Relaxed surfaces of Co6Ni6H5 (P-3m1)

Miller indices refer to the conventional cell with roughly a = 2.5 Å, c = 25.0 Å. A slab's termination, or an adsorbate's site, needn't be the most stable one. Unless it was free, the lattice is the bulk crystal's, which may come from another functional.

A (0001) slab (12 Co, 10 H and 12 Ni atoms, net moment 24.3 μB), relaxed in r2SCAN with the first 20 atoms held:
34
Lattice="2.5237 0 0 0 4.3711 0 0 0 38.9363" pbc="T T F"
H 0 1.457 11.375
H 1.262 3.643 11.375
Ni 0 0 12.496
Ni 1.262 2.186 12.496
H 1.262 0.729 13.507
H 0 2.914 13.507
Ni 0 1.457 14.694
Ni 1.262 3.643 14.694
Co 1.262 0.729 16.686
Co 0 2.914 16.686
Co 0 1.457 18.625
Co 1.262 3.643 18.625
Co 1.262 0.729 20.681
Co 0 2.914 20.681
Co 0 1.457 22.62
Co 1.262 3.643 22.62
Co 1.262 0.729 24.677
Co 0 2.914 24.677
Co 0 1.457 26.616
Co 1.262 3.643 26.616
H 1.262 0.739 7.245
Ni 0 1.455 8.097
Ni 1.262 3.662 8.149
H 1.262 2.211 9.058
H 0 4.359 9.147
Ni 1.262 0.731 10.323
Ni 0 2.915 10.293
Ni 1.262 0.73 28.611
Ni 0 2.913 28.587
H 1.262 3.66 29.867
H 0 1.427 29.982
Ni 1.262 2.19 30.847
Ni 0 4.346 30.775
H 0 2.911 31.702

A (0001) slab (6 Co, 5 H and 6 Ni atoms, net moment 12.4 μB), relaxed in r2SCAN with the first 10 atoms held:
17
Lattice="2.5237 0 0 -1.2618 2.1856 0 0 0 37.7489" pbc="T T F"
H 0 0 11.324
Ni 1.262 0.729 12.422
H 0 1.457 13.507
Ni 0 0 14.627
H 1.262 0.729 15.638
Ni 0 1.457 16.826
Co 1.262 0.729 18.817
Co 0 1.457 20.756
Co 1.262 0.729 22.813
Co 0 1.457 24.752
H 0 1.457 7.179
Ni 0 0 8.009
H 1.262 0.729 9.112
Ni 0 1.457 10.236
Co 1.262 0.729 26.806
Co 0 1.457 28.748
Ni 1.262 0.729 30.709
